Relaxed crystal structures

GeSi (Pmma), relaxed in r2SCAN:
{"group": "Pmma", "cell": {"a": 3.926, "b": 3.924, "c": 11.111}, "sites": [["Si", "2e", 0.25, 0, 0.0605], ["Si", "2f", 0.25, 0.5, 0.1808], ["Ge", "2f", 0.25, 0.5, 0.6946], ["Ge", "2e", 0.25, 0, 0.5646]]}

LiGaGe6Te2 (P3m1), relaxed in r2SCAN:
{"group": "P3m1", "cell": {"a": 4.114, "c": 17.238}, "sites": [["Te", "1a", 0, 0, 0], ["Ga", "1b", "1/3", "2/3", 0.0738], ["Ge", "1b", "1/3", "2/3", 0.2153], ["Ge", "1c", "2/3", "1/3", 0.2601], ["Ge", "1c", "2/3", "1/3", 0.4031], ["Ge", "1a", 0, 0, 0.4485], ["Ge", "1a", 0, 0, 0.5914], ["Ge", "1b", "1/3", "2/3", 0.6361], ["Te", "1b", "1/3", "2/3", 0.7842], ["Li", "1c", "2/3", "1/3", 0.8391]]}

Li2GeS3 (Imm2), relaxed in r2SCAN:
{"group": "Imm2", "cell": {"a": 11.537, "b": 3.698, "c": 5.667}, "sites": [["Ge", "2a", 0, 0, 0], ["Li", "4c", 0.3332, 0, 0.0379], ["S", "2b", 0, 0.5, 0.2535], ["S", "4c", 0.1594, 0, 0.8003]]}

Li2GeS3 (Cmc21), relaxed in r2SCAN:
{"group": "Cmc2_1", "cell": {"a": 3.705, "b": 20.613, "c": 6.355}, "sites": [["Ge", "4a", 0, 0.8813, 0], ["Li", "4a", 0, 0.2231, 0.9854], ["Li", "4a", 0, 0.5564, 0.9747], ["S", "4a", 0, 0.8863, 0.3405], ["S", "4a", 0, 0.5604, 0.3721], ["S", "4a", 0, 0.2137, 0.3633]]}

Li2GeSe3 (Cmc21), relaxed in r2SCAN:
{"group": "Cmc2_1", "cell": {"a": 3.92, "b": 21.666, "c": 6.692}, "sites": [["Ge", "4a", 0, 0.8817, 0], ["Li", "4a", 0, 0.2242, 0.9849], ["Li", "4a", 0, 0.5573, 0.9743], ["Se", "4a", 0, 0.8853, 0.345], ["Se", "4a", 0, 0.559, 0.3704], ["Se", "4a", 0, 0.2145, 0.3611]]}

LiCuGeS3 (Cmc21), relaxed in r2SCAN:
{"group": "Cmc2_1", "cell": {"a": 3.745, "b": 19.85, "c": 6.222}, "sites": [["Ge", "4a", 0, 0.8774, 0], ["Cu", "4a", 0, 0.224, 0.9963], ["Li", "4a", 0, 0.5583, 0.9744], ["S", "4a", 0, 0.8814, 0.3509], ["S", "4a", 0, 0.5634, 0.3726], ["S", "4a", 0, 0.224, 0.3621]]}

Li2GeS3 (C2/m), relaxed in r2SCAN:
{"group": "C2/m", "cell": {"a": 21.375, "b": 3.727, "c": 6.259, "beta": 90.79}, "sites": [["Li", "4i", 0.0566, 0, 0.7882], ["Li", "4i", 0.7226, 0, 0.7891], ["Ge", "4i", 0.6173, 0, 0.3274], ["S", "4i", 0.0614, 0, 0.1979], ["S", "4i", 0.6138, 0, 0.6726], ["S", "4i", 0.7082, 0, 0.1893]]}

Li2GeS3 (Cc), relaxed in r2SCAN:
{"group": "Cc", "cell": {"a": 6.603, "b": 11.906, "c": 6.424, "beta": 105.09}, "sites": [["Ge", "4a", 0, 0.083, 0], ["Li", "4a", 0.9654, 0.4079, 0.9718], ["Li", "4a", 0.9825, 0.749, 0.9764], ["S", "4a", 0.3387, 0.0808, 0.0841], ["S", "4a", 0.8575, 0.2315, 0.0962], ["S", "4a", 0.8667, 0.9275, 0.1301]]}
